Relaxed point defects in Lu2TiO5 (Cmcm)

Each is one defect in a periodic cell, named by the atoms that it adds and removes. Nearby atoms may have rearranged, and its site needn't be the most stable one. Unless it was free, the lattice is the bulk crystal's, which may come from another functional.

Ni in place of one Ti atom (Lu20NiO50Ti9), loosely relaxed in r2SCAN:
80
Lattice="0 0 -10.3109 0 10.754 0 10.0013 5.377 0" pbc="T T T"
Lu 2.005 6.936 -9.575
Lu 6.005 6.916 -9.613
Lu 9.991 6.864 -9.581
Lu 3.991 12.288 -9.612
Lu 8.001 12.3 -9.583
O 1.989 2.229 -9.368
O 4.019 7.617 -9.405
O 8.009 7.623 -9.383
O 6.001 13 -9.335
O 9.997 13.023 -9.247
O 1.934 4.844 -9.051
O 5.893 4.853 -9.061
O 3.993 10.225 -9.059
O 7.958 10.221 -9.051
O 9.854 15.555 -9.021
O 3.978 2.97 -7.736
Ti 1.878 3.525 -7.736
Ti 5.808 3.56 -7.738
O 2.115 8.32 -7.737
O 6.028 8.309 -7.737
O 10 8.311 -7.738
Ti 3.94 8.905 -7.738
Ti 7.913 8.897 -7.736
O 8.028 13.729 -7.737
Ni 9.85 14.238 -7.739
O 9.854 15.552 -6.453
O 1.936 4.845 -6.422
O 5.897 4.853 -6.414
O 3.993 10.224 -6.415
O 7.957 10.222 -6.423
O 9.998 13.025 -6.228
O 1.99 2.228 -6.104
O 4.018 7.618 -6.068
O 8.01 7.624 -6.089
O 6.001 13.001 -6.137
Lu 2.003 6.936 -5.901
Lu 6.007 6.917 -5.861
Lu 9.991 6.865 -5.896
Lu 3.992 12.288 -5.86
Lu 8.003 12.301 -5.891
Lu 1.997 3.848 -4.457
Lu 8.019 9.224 -4.453
Lu 9.999 14.602 -4.496
Lu 6.009 3.845 -4.449
Lu 4.002 9.22 -4.442
O 1.986 8.515 -4.25
O 0.005 3.116 -4.219
O 4.001 3.146 -4.229
O 6.01 8.52 -4.201
O 8.007 13.877 -4.23
O 0.066 0.52 -3.91
O 2.02 5.924 -3.906
O 6.079 5.912 -3.895
O 4.045 11.298 -3.895
O 8.087 11.296 -3.907
Ti 0.128 1.849 -2.583
O 1.988 2.438 -2.581
Ti 2.088 7.232 -2.581
Ti 6.143 7.24 -2.58
O 3.954 7.822 -2.581
O 8.001 7.804 -2.582
Ti 4.111 12.62 -2.58
Ti 8.145 12.608 -2.582
O 5.973 13.204 -2.581
O 9.991 13.193 -2.58
O 0.066 0.522 -1.254
O 2.019 5.922 -1.257
O 6.081 5.911 -1.267
O 4.044 11.297 -1.266
O 8.087 11.295 -1.257
O 6.009 8.52 -0.96
O 0.005 3.116 -0.944
O 4.001 3.146 -0.931
O 1.986 8.515 -0.912
O 8.007 13.877 -0.932
Lu 1.999 3.848 -0.705
Lu 6.009 3.844 -0.713
Lu 4 9.219 -0.719
Lu 8.018 9.221 -0.709
Lu 10 14.605 -0.668

Ni in place of one Ti atom (Lu20NiO50Ti9, charge +2), loosely relaxed in r2SCAN:
80
Lattice="0 0 -10.3109 0 10.754 0 10.0013 5.377 0" pbc="T T T"
Lu 7.982 12.194 -9.698
Lu 0.031 1.459 -9.597
Lu 1.978 6.91 -9.593
Lu 5.989 6.913 -9.612
Lu 4.026 12.267 -9.612
O 2.016 2.213 -9.389
O 3.981 7.594 -9.382
O 8.018 7.56 -9.369
O 6.088 13.017 -9.202
O 9.903 13.031 -9.168
O 1.892 4.831 -9.062
O 5.88 4.856 -9.062
O 0.431 10.159 -9.065
O 4.076 10.203 -9.063
O 7.992 10.168 -9.07
Ti 1.843 3.525 -7.75
Ni 0.227 8.873 -7.78
O 3.887 2.984 -7.745
Ti 5.601 3.624 -7.719
O 2.048 8.293 -7.748
O 6.006 8.326 -7.744
O 9.998 8.274 -7.741
Ti 4.016 8.909 -7.747
Ti 7.927 8.866 -7.744
O 8.59 14.974 -7.32
O 9.629 15.554 -6.511
O 1.905 4.813 -6.419
O 5.717 4.877 -6.385
O 3.975 10.217 -6.427
O 7.987 10.2 -6.434
O 6.09 13.046 -6.274
O 9.978 13.046 -6.251
O 2.013 2.19 -6.096
O 3.984 7.625 -6.098
O 7.991 7.607 -6.095
Lu 1.988 6.897 -5.889
Lu 5.972 6.927 -5.858
Lu 4.03 12.274 -5.863
Lu 9.995 6.958 -5.85
Lu 8.026 12.242 -5.819
Lu 2.028 3.822 -4.448
Lu 6.007 3.862 -4.448
Lu 3.987 9.211 -4.446
Lu 7.993 9.206 -4.445
Lu 9.995 14.538 -4.377
O 1.985 8.489 -4.251
O 0.008 3.101 -4.237
O 4.033 3.112 -4.246
O 5.992 8.507 -4.206
O 7.991 13.855 -4.246
O 0.083 0.49 -3.955
O 2.02 5.895 -3.909
O 6.093 5.911 -3.897
O 4.064 11.288 -3.904
O 8.023 11.285 -3.912
Ti 0.039 1.817 -2.581
O 2.028 2.4 -2.589
Ti 2.089 7.192 -2.581
Ti 6.073 7.22 -2.58
O 3.979 7.777 -2.586
O 8.026 7.782 -2.597
Ti 4.025 12.594 -2.58
Ti 8.01 12.621 -2.583
O 6.031 13.206 -2.576
O 9.956 13.206 -2.583
O 2.005 5.889 -1.263
O 6.05 5.899 -1.271
O 9.956 5.859 -1.288
O 8.014 11.24 -1.291
O 4.016 11.277 -1.266
O 0.029 3.063 -0.961
O 6.008 8.495 -0.956
O 4.038 3.11 -0.911
O 1.989 8.464 -0.938
O 8.013 13.842 -0.902
Lu 2.021 3.809 -0.715
Lu 6.024 3.848 -0.706
Lu 8.028 9.15 -0.718
Lu 0.018 9.203 -0.695
Lu 3.998 9.192 -0.721

Ni in place of one Ti atom (Lu20NiO50Ti9, charge -4, atomic moments summing to 3.8 μB), loosely relaxed in r2SCAN:
80
Lattice="0 0 -10.3109 0 10.754 0 10.0013 5.377 0" pbc="T T T"
Lu -0.001 1.517 -9.605
Lu 1.995 6.922 -9.596
Lu 6.018 6.881 -9.612
Lu 3.983 12.255 -9.61
Lu 8.005 12.294 -9.598
O 4.034 7.591 -9.455
O 5.968 12.968 -9.454
O 2 2.227 -9.4
O 8.001 7.604 -9.401
O 9.999 12.95 -9.419
O 2.017 4.858 -9.056
O 7.975 10.235 -9.056
O 9.991 15.648 -9.109
O 5.972 4.814 -9.043
O 4.033 10.191 -9.047
O 4.025 2.842 -7.735
O -0.001 2.937 -7.736
Ti 1.969 3.485 -7.735
Ti 5.99 3.454 -7.735
O 2.193 8.216 -7.736
O 5.98 8.223 -7.735
Ti 4.009 8.831 -7.736
Ti 8.025 8.863 -7.734
O 7.808 13.592 -7.735
Ni 9.984 14.256 -7.736
O 5.975 4.813 -6.424
O 2.019 4.857 -6.415
O 4.033 10.19 -6.426
O 7.985 10.235 -6.415
O 9.993 15.648 -6.363
O 2.001 2.227 -6.068
O 8.002 7.605 -6.066
O 10 12.951 -6.052
O 4.034 7.591 -6.017
O 5.968 12.968 -6.015
Lu 0.001 1.517 -5.865
Lu 1.995 6.92 -5.874
Lu 6.018 6.881 -5.86
Lu 3.984 12.254 -5.86
Lu 8.006 12.295 -5.872
Lu 2 3.871 -4.461
Lu 8.006 9.247 -4.462
Lu 9.999 14.635 -4.509
Lu 5.994 3.837 -4.439
Lu 4.009 9.213 -4.44
O 0.002 3.195 -4.224
O 3.987 3.153 -4.231
O 6.017 8.533 -4.233
O 1.997 8.556 -4.225
O 8.001 13.927 -4.221
O 0.003 0.569 -3.876
O 2.011 5.921 -3.896
O 6.02 5.902 -3.895
O 3.991 11.279 -3.896
O 7.993 11.298 -3.894
Ti 0.008 1.914 -2.579
O 1.99 2.483 -2.579
Ti 1.97 7.279 -2.58
Ti 6.017 7.271 -2.58
O -0.001 7.796 -2.58
O 4.017 7.857 -2.579
O 8.014 7.86 -2.58
Ti 4.001 12.648 -2.579
Ti 8.054 12.654 -2.579
O 5.976 13.233 -2.579
O 0.005 0.568 -1.283
O 2.014 5.923 -1.265
O 6.019 5.9 -1.26
O 3.986 11.28 -1.265
O 7.999 11.296 -1.264
O 0.001 3.195 -0.934
O 3.986 3.154 -0.925
O 6.017 8.533 -0.93
O 1.997 8.557 -0.933
O 7.999 13.928 -0.941
Lu 5.993 3.837 -0.719
Lu 1.999 3.872 -0.697
Lu 4.009 9.213 -0.719
Lu 8.005 9.247 -0.696
Lu 9.997 14.634 -0.65

Ni in place of one Ti atom (Lu20NiO50Ti9, charge -3, atomic moments summing to 1 μB), loosely relaxed in r2SCAN:
80
Lattice="0 0 -10.3109 0 10.754 0 10.0013 5.377 0" pbc="T T T"
Lu 0 1.513 -9.592
Lu 1.994 6.921 -9.597
Lu 6.024 6.882 -9.604
Lu 3.975 12.258 -9.605
Lu 8.003 12.299 -9.596
O 1.996 2.242 -9.396
O 4.037 7.596 -9.441
O 8.005 7.619 -9.392
O 9.999 12.948 -9.423
O 5.96 12.973 -9.45
O 0.004 10.269 -9.107
O 2.023 4.848 -9.045
O 5.971 4.82 -9.048
O 4.022 10.197 -9.047
O 7.961 10.229 -9.049
O 0.004 2.944 -7.736
O 3.99 2.864 -7.736
Ti 1.992 3.496 -7.734
Ti 6.006 3.467 -7.736
O 2.183 8.232 -7.736
O 6.011 8.247 -7.732
Ti 3.986 8.845 -7.735
Ni 0.02 8.889 -7.735
Ti 7.992 8.874 -7.733
O 7.805 13.604 -7.737
O 2.026 4.848 -6.424
O 5.979 4.821 -6.424
O 4.023 10.199 -6.422
O 7.973 10.225 -6.424
O 0.007 10.269 -6.364
O 1.995 2.244 -6.072
O 8.003 7.618 -6.068
O 9.999 12.949 -6.05
O 4.036 7.596 -6.03
O 5.96 12.971 -6.025
Lu 0 1.513 -5.877
Lu 1.992 6.922 -5.874
Lu 6.022 6.882 -5.861
Lu 3.976 12.259 -5.865
Lu 8.004 12.3 -5.879
Lu 1.996 3.865 -4.452
Lu 8.005 9.241 -4.451
Lu 10 14.629 -4.516
Lu 5.991 3.836 -4.445
Lu 4.008 9.212 -4.444
O 3.982 3.146 -4.221
O 0 3.184 -4.218
O 6.016 8.527 -4.222
O 2.003 8.552 -4.226
O 7.996 13.925 -4.221
O 0 0.572 -3.875
O 2.019 5.918 -3.903
O 6.011 5.907 -3.893
O 3.991 11.287 -3.891
O 7.993 11.297 -3.903
Ti 0.014 1.896 -2.578
O 1.988 2.466 -2.579
Ti 1.973 7.267 -2.58
Ti 6.007 7.262 -2.577
O 0 7.785 -2.579
O 4.034 7.844 -2.58
O 8.005 7.846 -2.58
Ti 4.024 12.638 -2.58
Ti 8.081 12.641 -2.582
O 5.95 13.218 -2.579
O 0.002 0.571 -1.284
O 2.032 5.916 -1.254
O 6.019 5.911 -1.266
O 3.993 11.288 -1.27
O 7.997 11.293 -1.256
O 7.996 13.925 -0.95
O 3.983 3.146 -0.937
O 0 3.183 -0.938
O 6.015 8.525 -0.929
O 2.002 8.551 -0.938
Lu 5.992 3.836 -0.716
Lu 1.997 3.865 -0.705
Lu 4.007 9.212 -0.717
Lu 8.005 9.241 -0.705
Lu 9.999 14.627 -0.643

Ni in place of one Ti atom (Lu20NiO50Ti9, charge -1, atomic moments summing to 1 μB), loosely relaxed in r2SCAN:
80
Lattice="0 0 -10.3109 0 10.754 0 10.0013 5.377 0" pbc="T T T"
Lu 1.994 6.949 -9.565
Lu 6.018 6.885 -9.614
Lu 9.987 6.906 -9.585
Lu 3.974 12.262 -9.601
Lu 7.985 12.316 -9.574
O 4.041 7.586 -9.454
O 1.985 2.249 -9.384
O 8.002 7.638 -9.386
O 5.958 12.969 -9.446
O 9.984 13.054 -9.253
O 5.941 4.823 -9.057
O 4.013 10.197 -9.059
O 1.977 4.85 -9.047
O 7.953 10.229 -9.046
O 9.872 15.623 -9.037
O 3.99 2.893 -7.736
O 0.007 2.955 -7.737
Ti 1.949 3.515 -7.737
Ti 5.96 3.494 -7.737
O 2.226 8.239 -7.738
O 6.03 8.276 -7.737
Ti 3.989 8.865 -7.737
Ti 7.93 8.895 -7.737
O 7.817 13.648 -7.737
Ni 9.843 14.319 -7.738
O 5.94 4.822 -6.416
O 1.975 4.85 -6.426
O 4.012 10.197 -6.415
O 7.952 10.228 -6.427
O 9.871 15.621 -6.437
O 9.984 13.054 -6.222
O 1.985 2.249 -6.089
O 8.003 7.638 -6.088
O 4.042 7.587 -6.021
O 5.957 12.97 -6.027
Lu 6.019 6.884 -5.86
Lu 9.987 6.904 -5.891
Lu 1.994 6.95 -5.911
Lu 3.974 12.261 -5.871
Lu 7.984 12.315 -5.901
Lu 1.994 3.862 -4.455
Lu 8.012 9.235 -4.459
Lu 9.989 14.625 -4.513
Lu 5.992 3.827 -4.443
Lu 4.007 9.205 -4.446
O 1.982 8.53 -4.251
O 3.981 3.141 -4.211
O 6.017 8.515 -4.187
O 9.999 8.529 -4.215
O 8.001 13.889 -4.216
O 0.06 0.548 -3.905
O 2.006 5.935 -3.905
O 6.076 5.905 -3.892
O 4.016 11.285 -3.891
O 8.09 11.303 -3.905
Ti 0.117 1.866 -2.581
O 1.971 2.444 -2.581
Ti 2.074 7.242 -2.581
Ti 6.149 7.236 -2.58
O 3.948 7.82 -2.581
O 8.002 7.808 -2.581
Ti 4.092 12.611 -2.581
Ti 8.155 12.62 -2.581
O 5.96 13.183 -2.581
O 9.996 13.192 -2.581
O 0.058 0.548 -1.258
O 2.004 5.933 -1.259
O 6.076 5.904 -1.269
O 4.014 11.286 -1.27
O 8.088 11.303 -1.258
O 3.982 3.142 -0.951
O 6.017 8.516 -0.975
O 1.982 8.531 -0.912
O 10 8.531 -0.948
O 8.002 13.89 -0.946
Lu 5.993 3.826 -0.719
Lu 1.995 3.863 -0.707
Lu 4.007 9.204 -0.717
Lu 8.012 9.236 -0.703
Lu 9.989 14.626 -0.649

Ni in place of one Ti atom (Lu20NiO50Ti9, charge +1, atomic moments summing to 0.9 μB), loosely relaxed in r2SCAN:
80
Lattice="0 0 -10.3109 0 10.754 0 10.0013 5.377 0" pbc="T T T"
Lu 2.005 6.938 -9.568
Lu 6.006 6.919 -9.612
Lu 9.993 6.871 -9.581
Lu 3.995 12.285 -9.607
Lu 7.997 12.302 -9.575
O 1.992 2.232 -9.375
O 4.02 7.619 -9.413
O 8.009 7.627 -9.381
O 5.998 13.009 -9.33
O 9.997 13.034 -9.25
O 5.888 4.858 -9.06
O 3.995 10.223 -9.056
O 1.94 4.846 -9.05
O 7.965 10.224 -9.046
O 9.859 15.558 -9.008
O 0.004 2.924 -7.738
O 3.974 2.974 -7.736
Ti 1.875 3.525 -7.735
Ti 5.798 3.566 -7.734
O 2.131 8.3 -7.735
O 6.026 8.308 -7.735
Ti 3.952 8.901 -7.736
Ti 7.91 8.898 -7.735
O 8.042 13.731 -7.735
Ni 9.854 14.234 -7.736
O 9.856 15.557 -6.462
O 1.929 4.843 -6.422
O 5.885 4.859 -6.411
O 3.994 10.222 -6.415
O 7.959 10.224 -6.423
O 9.996 13.033 -6.224
O 1.989 2.232 -6.098
O 4.02 7.621 -6.059
O 8.009 7.627 -6.091
O 5.999 13.01 -6.138
Lu 2.005 6.93 -5.906
Lu 6.004 6.918 -5.858
Lu 9.991 6.877 -5.893
Lu 3.994 12.287 -5.862
Lu 7.996 12.304 -5.896
Lu 2.001 3.853 -4.456
Lu 8.025 9.23 -4.454
Lu 9.996 14.599 -4.49
Lu 6.008 3.855 -4.449
Lu 4.008 9.222 -4.441
O 0.008 3.113 -4.226
O 4.004 3.144 -4.224
O 1.986 8.51 -4.246
O 6.018 8.523 -4.2
O 8.005 13.881 -4.239
O 0.062 0.521 -3.909
O 2.015 5.929 -3.899
O 6.088 5.919 -3.892
O 4.049 11.3 -3.893
O 8.086 11.303 -3.904
Ti 0.12 1.858 -2.584
O 1.983 2.448 -2.579
Ti 2.093 7.243 -2.578
Ti 6.146 7.244 -2.58
O 3.955 7.828 -2.58
O 8.008 7.818 -2.579
Ti 4.113 12.622 -2.58
Ti 8.112 12.619 -2.583
O 5.99 13.204 -2.58
O 9.976 13.233 -2.578
O 0.058 0.523 -1.258
O 2.008 5.925 -1.258
O 6.085 5.917 -1.267
O 4.044 11.3 -1.267
O 8.076 11.304 -1.258
O 6.013 8.524 -0.96
O 0.008 3.109 -0.934
O 4.003 3.143 -0.934
O 1.986 8.514 -0.911
O 8.005 13.88 -0.918
Lu 2.001 3.853 -0.705
Lu 6.008 3.852 -0.711
Lu 4.003 9.221 -0.718
Lu 8.021 9.232 -0.703
Lu 9.999 14.604 -0.672

One O vacancy (Lu20O49Ti10), loosely relaxed in r2SCAN:
79
Lattice="0 0 -10.3109 0 10.754 0 10.0013 5.377 0" pbc="T T T"
Lu 0 1.538 -9.605
Lu 1.995 6.912 -9.608
Lu 6.001 6.899 -9.605
Lu 3.998 12.275 -9.604
Lu 8.002 12.289 -9.608
O 1.991 2.247 -9.357
O 3.997 7.607 -9.392
O 8.008 7.623 -9.358
O 6.002 12.986 -9.393
O 9.999 13.003 -9.373
O 2.047 4.857 -9.067
O 7.949 10.235 -9.067
O 6.009 4.829 -9.047
O 3.987 10.205 -9.048
O 9.994 15.596 -9.049
O 4.045 2.904 -7.734
Ti 2.157 3.55 -7.736
Ti 6.041 3.508 -7.735
O 2.003 8.324 -7.735
O 5.953 8.281 -7.736
Ti 3.947 8.882 -7.735
Ti 7.834 8.929 -7.734
O 7.996 13.705 -7.735
Ti 9.992 14.282 -7.735
O 6.009 4.83 -6.422
O 2.047 4.857 -6.402
O 0 10.219 -6.42
O 3.986 10.204 -6.422
O 7.94 10.234 -6.402
O 1.991 2.247 -6.111
O 3.996 7.607 -6.078
O 8.009 7.626 -6.114
O 6.001 12.987 -6.077
O 9.998 13.003 -6.096
Lu 1.994 6.915 -5.861
Lu 6.002 6.9 -5.865
Lu 10 6.917 -5.865
Lu 3.998 12.274 -5.864
Lu 8.001 12.289 -5.861
Lu 5.995 3.837 -4.442
Lu 1.995 3.853 -4.446
Lu 0.001 9.226 -4.444
Lu 4.006 9.213 -4.442
Lu 8.004 9.231 -4.447
O 3.991 3.134 -4.222
O 2 8.526 -4.216
O 6.009 8.511 -4.223
O 10 8.518 -4.22
O 8 13.902 -4.216
O 1.985 5.923 -3.887
O 6.002 5.912 -3.892
O 9.999 5.925 -3.902
O 4.002 11.288 -3.891
O 8.025 11.301 -3.886
Ti 0.01 1.867 -2.578
O 1.994 2.434 -2.579
Ti 2.004 7.248 -2.579
Ti 6.02 7.237 -2.579
O 4.002 7.815 -2.579
O 8 7.812 -2.579
Ti 4 12.614 -2.578
Ti 8.018 12.627 -2.579
O 5.992 13.194 -2.579
O 9.999 13.206 -2.579
O 0.007 0.547 -1.256
O 1.982 5.923 -1.272
O 6.002 5.912 -1.267
O 4.001 11.288 -1.267
O 8.019 11.301 -1.271
O 3.99 3.135 -0.936
O 2 8.524 -0.941
O 6.008 8.51 -0.935
O 9.999 8.519 -0.938
O 8 13.903 -0.942
Lu 5.994 3.836 -0.716
Lu 1.994 3.853 -0.71
Lu 0 9.226 -0.715
Lu 4.005 9.212 -0.717
Lu 8.004 9.231 -0.711

One O vacancy (Lu20O49Ti10, charge +1, atomic moments summing to 0.6 μB), loosely relaxed in r2SCAN:
79
Lattice="0 0 -10.3109 0 10.754 0 10.0013 5.377 0" pbc="T T T"
Lu 9.999 6.864 -9.661
Lu 2.004 6.914 -9.614
Lu 6.011 6.902 -9.606
Lu 3.985 12.278 -9.61
Lu 7.988 12.291 -9.615
O 4.004 7.606 -9.379
O 5.988 12.986 -9.381
O 9.996 12.983 -9.369
O 1.954 2.253 -9.292
O 8.043 7.632 -9.289
O 2.078 4.857 -9.068
O 7.911 10.235 -9.067
O 9.995 15.578 -9.052
O 6.039 4.836 -9.05
O 3.95 10.212 -9.05
O 4.06 2.946 -7.734
Ti 6.091 3.525 -7.734
Ti 2.265 3.58 -7.734
O 1.993 8.325 -7.734
O 5.93 8.324 -7.733
Ti 3.898 8.899 -7.734
Ti 7.721 8.96 -7.734
O 7.998 13.704 -7.734
Ti 9.994 14.264 -7.736
O 6.041 4.836 -6.418
O 2.08 4.857 -6.401
O 3.948 10.212 -6.419
O 7.905 10.236 -6.401
O 9.998 15.576 -6.417
O 1.955 2.253 -6.176
O 8.039 7.63 -6.182
O 4.005 7.606 -6.089
O 5.988 12.988 -6.087
O 9.996 12.985 -6.1
Lu 2.004 6.914 -5.854
Lu 6.01 6.902 -5.86
Lu 3.987 12.278 -5.858
Lu 7.987 12.29 -5.854
Lu 9.996 6.867 -5.811
Lu 5.98 3.837 -4.442
Lu 1.985 3.854 -4.44
Lu 4.012 9.211 -4.444
Lu 8.007 9.229 -4.444
Lu 9.994 14.576 -4.436
O 3.974 3.128 -4.233
O 2.004 8.514 -4.211
O 6.019 8.504 -4.237
O 9.997 8.496 -4.227
O 7.985 13.89 -4.211
O -0.001 0.526 -3.887
O 1.98 5.917 -3.886
O 6.005 5.915 -3.893
O 3.999 11.288 -3.892
O 8.029 11.292 -3.887
Ti 0.014 1.879 -2.575
O 1.973 2.443 -2.578
Ti 2.011 7.241 -2.578
Ti 6.009 7.233 -2.578
O 4.017 7.81 -2.579
O 8.008 7.823 -2.578
Ti 4.024 12.608 -2.577
Ti 8.028 12.618 -2.579
O 5.968 13.19 -2.579
O 9.994 13.188 -2.577
O 0.003 0.524 -1.27
O 1.979 5.916 -1.271
O 6.007 5.914 -1.263
O 3.997 11.288 -1.263
O 8.027 11.292 -1.271
O 3.973 3.129 -0.922
O 2.004 8.514 -0.945
O 6.019 8.505 -0.919
O 9.996 8.498 -0.927
O 7.986 13.89 -0.947
Lu 5.981 3.836 -0.715
Lu 1.985 3.854 -0.717
Lu 4.012 9.21 -0.713
Lu 8.006 9.232 -0.715
Lu 9.994 14.576 -0.718

One O vacancy (Lu20O49Ti10, charge +2), loosely relaxed in r2SCAN:
79
Lattice="0 0 -10.3109 0 10.754 0 10.0013 5.377 0" pbc="T T T"
Lu 0.002 1.582 -9.607
Lu 1.995 6.932 -9.585
Lu 5.975 6.911 -9.6
Lu 4.028 12.283 -9.6
Lu 8.013 12.312 -9.587
O 2.024 2.247 -9.407
O 3.981 7.631 -9.356
O 7.982 7.625 -9.404
O 6.023 13.008 -9.356
O 0.003 7.687 -9.346
O 6.048 4.845 -9.042
O 2.081 4.866 -9.03
O 3.948 10.22 -9.042
O 7.921 10.244 -9.03
O 9.999 15.656 -9.022
O 0.008 2.905 -7.825
Ti 2.104 3.528 -7.751
Ti 7.883 8.906 -7.751
O 4.016 2.963 -7.74
Ti 6.024 3.53 -7.73
O 1.964 8.339 -7.701
O 5.99 8.341 -7.74
Ti 3.952 8.905 -7.729
O 8.047 13.719 -7.702
Ti 9.99 14.297 -7.735
O 1.981 4.802 -6.405
O 5.99 4.833 -6.411
O 4.007 10.209 -6.41
O 8.019 10.179 -6.404
O 0.001 10.234 -6.284
Lu 0.003 1.581 -6.142
O 2.025 2.213 -6.129
O 3.992 7.613 -6.096
O 7.982 7.59 -6.131
O 6.014 12.991 -6.097
O 0.004 7.611 -6.027
Lu 2.019 6.864 -5.863
Lu 5.984 6.898 -5.869
Lu 7.989 12.242 -5.862
Lu 4.022 12.274 -5.866
Lu -0.001 9.082 -4.475
Lu 1.982 3.769 -4.449
Lu 5.997 3.848 -4.447
Lu 8.027 9.144 -4.449
Lu 4.009 9.222 -4.447
O 0.005 2.737 -4.282
O 3.991 3.137 -4.209
O 2.009 8.497 -4.202
O 6.017 8.514 -4.209
O 7.995 13.874 -4.201
O 1.919 5.866 -3.88
O 6.022 5.921 -3.887
O 8.085 11.242 -3.879
O 3.983 11.296 -3.885
Ti 1.967 7.198 -2.578
Ti 5.878 7.236 -2.569
O 0.002 7.789 -2.569
O 3.999 7.764 -2.587
Ti 4.126 12.613 -2.569
Ti 8.034 12.575 -2.579
O 6.007 13.143 -2.586
O 1.932 2.547 -2.528
O 8.078 7.926 -2.528
Ti 0.002 2.122 -2.403
O 0.003 0.508 -1.583
O 5.973 5.924 -1.261
O 4.032 11.298 -1.262
O 1.998 5.932 -1.24
O 8.003 11.308 -1.241
O 8.02 13.899 -0.951
O 4.049 3.138 -0.946
O 0.004 3.207 -0.868
O 1.983 8.523 -0.95
O 5.96 8.517 -0.947
Lu 2.089 3.878 -0.692
Lu 6.033 3.86 -0.702
Lu 3.974 9.232 -0.7
Lu 7.921 9.253 -0.691
Lu 9.999 14.621 -0.717

One O vacancy (Lu20O49Ti10, charge +2), relaxed in HSE06:
79
Lattice="0 0 -10.3109 0 10.754 0 10.0013 5.377 0" pbc="T T T"
Lu 9.999 6.818 -9.698
Lu 2.015 6.919 -9.62
Lu 6.025 6.912 -9.612
Lu 3.97 12.288 -9.612
Lu 7.982 12.295 -9.62
O 4.02 7.616 -9.367
O 5.977 12.992 -9.367
O 9.999 12.974 -9.365
O 1.896 2.291 -9.18
O 8.099 7.666 -9.181
O 6.086 4.842 -9.051
O 2.105 4.858 -9.062
O 3.91 10.22 -9.051
O 7.892 10.234 -9.061
O 9.999 15.552 -9.052
O 4.104 3.033 -7.735
Ti 2.393 3.626 -7.735
Ti 6.15 3.559 -7.735
O 1.987 8.335 -7.735
O 5.892 8.41 -7.735
Ti 3.844 8.936 -7.735
Ti 7.602 9.002 -7.735
O 8.009 13.712 -7.735
Ti 9.997 14.259 -7.735
O 6.086 4.842 -6.418
O 2.105 4.858 -6.408
O 3.908 10.22 -6.419
O 7.89 10.234 -6.408
O 9.999 15.552 -6.418
O 1.897 2.291 -6.289
O 8.099 7.667 -6.288
O 4.02 7.616 -6.103
O 5.977 12.993 -6.102
O 9.999 12.974 -6.105
Lu 6.025 6.912 -5.857
Lu 3.97 12.288 -5.858
Lu 9.999 6.818 -5.772
Lu 2.015 6.92 -5.85
Lu 7.982 12.295 -5.85
Lu 5.977 3.831 -4.436
Lu 1.978 3.862 -4.439
Lu 4.02 9.209 -4.438
Lu 8.018 9.239 -4.439
Lu 10 14.548 -4.426
O 3.958 3.121 -4.249
O 2.016 8.497 -4.198
O 6.038 8.498 -4.249
O 9.998 8.467 -4.234
O 7.982 13.873 -4.198
O 0 0.508 -3.872
O 1.98 5.914 -3.88
O 6.016 5.923 -3.894
O 3.987 11.3 -3.894
O 8.025 11.29 -3.881
Ti 0.006 1.862 -2.579
O 1.966 2.441 -2.579
Ti 2.009 7.225 -2.579
Ti 6.007 7.217 -2.579
O 4.044 7.797 -2.579
O 8.025 7.818 -2.579
Ti 4.009 12.594 -2.579
Ti 8.015 12.601 -2.579
O 5.948 13.174 -2.579
O 9.998 13.161 -2.579
O 0 0.508 -1.287
O 1.981 5.913 -1.279
O 6.016 5.922 -1.265
O 3.985 11.3 -1.264
O 8.023 11.29 -1.278
O 2.016 8.497 -0.961
O 7.982 13.873 -0.961
O 3.958 3.12 -0.91
O 6.038 8.498 -0.909
O 9.998 8.467 -0.925
Lu 5.978 3.831 -0.722
Lu 1.978 3.862 -0.72
Lu 4.02 9.209 -0.721
Lu 8.018 9.239 -0.719
Lu 10 14.548 -0.733

One O vacancy (Lu20O49Ti10, charge +1, atomic moments summing to 0.5 μB), loosely relaxed in HSE06:
79
Lattice="0 0 -10.3109 0 10.754 0 10.0013 5.377 0" pbc="T T T"
Lu 9.997 6.868 -9.658
Lu 2.002 6.917 -9.613
Lu 6.006 6.906 -9.607
Lu 3.984 12.283 -9.605
Lu 7.99 12.294 -9.613
O 4.002 7.616 -9.372
O 5.99 12.993 -9.375
O 9.997 12.994 -9.362
O 1.95 2.26 -9.278
O 8.042 7.64 -9.271
O 2.071 4.856 -9.063
O 7.908 10.233 -9.061
O 6.039 4.832 -9.045
O 3.948 10.21 -9.045
O 9.995 15.575 -9.047
O 4.063 2.96 -7.734
Ti 6.092 3.536 -7.734
Ti 2.278 3.597 -7.734
O 1.992 8.34 -7.734
O 5.924 8.341 -7.734
Ti 3.889 8.915 -7.734
Ti 7.699 8.976 -7.734
O 7.997 13.718 -7.733
Ti 9.991 14.277 -7.734
O 6.041 4.832 -6.422
O 2.072 4.856 -6.405
O 3.946 10.209 -6.422
O 7.904 10.233 -6.406
O 9.997 15.575 -6.421
O 1.95 2.261 -6.189
O 8.044 7.641 -6.196
O 4.002 7.616 -6.095
O 5.99 12.993 -6.093
O 9.997 12.993 -6.105
Lu 2.002 6.917 -5.855
Lu 6.007 6.906 -5.862
Lu 3.984 12.283 -5.863
Lu 7.99 12.295 -5.854
Lu 9.997 6.867 -5.809
Lu 5.986 3.83 -4.437
Lu 1.987 3.852 -4.441
Lu 4.008 9.209 -4.438
Lu 8.005 9.228 -4.44
Lu 9.999 14.573 -4.433
O 3.974 3.123 -4.229
O 2.004 8.505 -4.202
O 6.017 8.5 -4.23
O 9.995 8.489 -4.225
O 7.991 13.882 -4.201
O 0.002 0.53 -3.884
O 1.987 5.917 -3.881
O 6.01 5.916 -3.888
O 3.999 11.293 -3.889
O 8.027 11.293 -3.881
Ti 0.018 1.865 -2.579
O 1.969 2.432 -2.579
Ti 2.018 7.224 -2.578
Ti 6.014 7.218 -2.579
O 4.018 7.794 -2.579
O 8.009 7.809 -2.579
Ti 4.027 12.595 -2.579
Ti 8.034 12.601 -2.578
O 5.966 13.169 -2.579
O 9.994 13.17 -2.579
O 0.004 0.53 -1.274
O 1.987 5.917 -1.277
O 6.011 5.916 -1.27
O 3.998 11.293 -1.269
O 8.025 11.292 -1.276
O 2.004 8.505 -0.955
O 7.991 13.882 -0.956
O 3.975 3.123 -0.929
O 6.016 8.5 -0.927
O 9.995 8.488 -0.934
Lu 5.986 3.83 -0.72
Lu 1.987 3.851 -0.716
Lu 4.008 9.21 -0.719
Lu 8.005 9.227 -0.716
Lu 9.999 14.573 -0.724
